Relaxed structures: Pm-3m MgAu(110) on Cmc21 Sr2Nb2O7(010)

3 cells of MgAu(110) on 2 of Sr2Nb2O7(010), with [1-11] along [001]; the film is strained by +1.4% and −0.6% in the plane and +0.0% along its normal. The learned potential PET-MAD placed the film on the substrate, for up to three pairs of terminations. DFT then relaxed up to 6 Å on each side of the interface, with the rest of the substrate held and the rest of the film rigid, and the same atoms of each slab alone.

The interface (15 Au, 15 Mg, 16 Nb, 56 O and 16 Sr atoms), relaxed in r2SCAN+rVV10:
118
Lattice="0 5.7132 0 -7.9218 0 0 0 0 50.4" pbc="T T F"
O -7.919 1.044 7.29
O -3.958 1.044 7.29
O -7.919 3.892 7.668
O -3.958 3.892 7.668
Sr -5.94 2.408 7.979
Sr -1.979 2.408 7.979
Nb -7.917 5.456 8.562
Nb -3.957 5.456 8.562
O -5.94 5.666 8.944
O -1.979 5.666 8.944
O -7.92 1.749 9.971
O -3.959 1.749 9.971
O -7.92 4.607 10.515
O -3.959 4.607 10.515
Nb -7.91 2.877 11.426
Nb -3.949 2.877 11.426
Sr -5.936 0.021 11.578
Sr -1.975 0.021 11.578
O -5.94 2.993 11.661
O -1.979 2.993 11.661
O -3.961 1.424 12.767
O 0 1.424 12.767
O -3.961 4.28 13.183
O 0 4.28 13.183
O -5.941 0.142 14.278
O -1.98 0.142 14.278
Sr -5.941 2.875 14.353
Sr -1.98 2.875 14.353
Nb -3.961 0.006 14.529
Nb 0 0.006 14.529
O -3.961 1.74 15.447
O 0 1.74 15.447
O -3.961 4.558 15.95
O 0 4.558 15.95
O -5.941 2.883 17.002
O -1.98 2.883 17.002
Nb -3.961 2.689 17.305
Nb 0 2.689 17.305
O -3.961 1.18 18.316
O 0 1.18 18.316
Sr -5.941 5.352 18.472
Sr -1.98 5.352 18.472
O -3.961 3.9 18.718
O 0 3.9 18.718
O -5.941 1.043 20.559
O -1.98 1.043 20.559
Sr -3.961 2.495 20.804
Sr 0 2.495 20.804
O -5.941 4.036 20.96
O -1.98 4.036 20.96
Nb -5.941 5.546 21.972
Nb -1.98 5.546 21.972
O -3.961 0.026 22.274
O 0 0.026 22.274
O -5.941 1.701 23.327
O -1.98 1.701 23.327
O -5.941 4.597 23.829
O -1.98 4.597 23.829
Nb -5.941 2.863 24.747
Nb -1.98 2.863 24.747
Sr -3.961 0.018 24.924
Sr 0 0.018 24.924
O -3.961 2.998 24.998
O 0 2.998 24.998
O -5.941 1.424 26.093
O -1.98 1.424 26.093
O -5.941 4.28 26.509
O -1.98 4.28 26.509
O -3.95 0.017 27.711
Nb -5.939 0.121 27.697
Nb -1.957 0.119 27.728
O -7.911 0.258 27.707
Sr -3.939 3.009 27.663
Sr -0.007 2.971 27.723
O -5.774 1.711 28.894
O -2.133 1.72 28.882
O -6.034 4.573 29.284
O -1.82 4.552 29.3
O -7.909 2.621 30.261
Sr -3.961 0.142 30.399
O -3.909 3.255 30.487
Nb -5.928 3.007 30.616
Sr -7.834 0.159 30.743
Nb -1.914 2.981 30.672
O -2.113 1.307 31.6
O -5.641 1.435 31.663
O -6.463 4.122 31.986
O -1.436 4.204 32.05
Mg -2.19 0.047 33.281
Mg -5.106 1.654 33.592
Mg -7.684 3.884 33.559
Au -4.603 4.656 34.05
Au -7.75 1.064 34.166
Au -2.465 2.742 34.234
Au -6.24 2.877 35.942
Au -1.014 4.819 36.007
Au -3.618 0.902 36.122
Mg -6.245 5.684 36.154
Mg -0.972 1.981 36.322
Mg -3.627 3.801 36.331
Mg -2.289 0.024 38.481
Au -7.57 0.977 38.481
Mg -4.929 1.929 38.481
Au -2.289 2.881 38.481
Mg -7.57 3.833 38.481
Au -4.929 4.785 38.481
Mg -6.252 0.022 40.77
Au -3.613 0.975 40.771
Mg -0.971 1.927 40.77
Au -6.254 2.879 40.771
Mg -3.611 3.831 40.77
Au -0.973 4.784 40.771
Au -7.574 0.968 42.964
Au -2.293 2.873 42.964
Au -4.934 4.777 42.964
Mg -2.294 0.019 43.113
Mg -4.934 1.923 43.113
Mg -7.575 3.828 43.113

The strained slab of Pm-3m MgAu(110) alone (15 Au and 15 Mg atoms), relaxed in r2SCAN+rVV10:
30
Lattice="0 5.7132 0 -7.9218 0 0 0 0 22.4" pbc="T T F"
Mg -2.199 0.026 6.523
Mg -4.841 1.926 6.522
Mg -7.478 3.839 6.522
Au -7.485 0.984 6.702
Au -2.198 2.881 6.701
Au -4.834 4.781 6.701
Mg -6.157 0.028 8.905
Au -3.519 0.982 8.891
Mg -0.878 1.933 8.91
Au -6.158 2.885 8.888
Mg -3.516 3.838 8.909
Au -0.875 4.79 8.889
Mg -2.196 0.029 11.204
Au -7.477 0.982 11.204
Mg -4.837 1.934 11.204
Au -2.196 2.886 11.204
Mg -7.477 3.838 11.204
Au -4.837 4.79 11.204
Mg -6.159 0.028 13.492
Au -3.52 0.98 13.493
Mg -0.878 1.932 13.492
Au -6.161 2.884 13.493
Mg -3.519 3.836 13.492
Au -0.88 4.789 13.493
Au -7.481 0.973 15.687
Au -2.2 2.878 15.687
Au -4.841 4.782 15.687
Mg -2.201 0.024 15.836
Mg -4.841 1.929 15.836
Mg -7.482 3.833 15.836
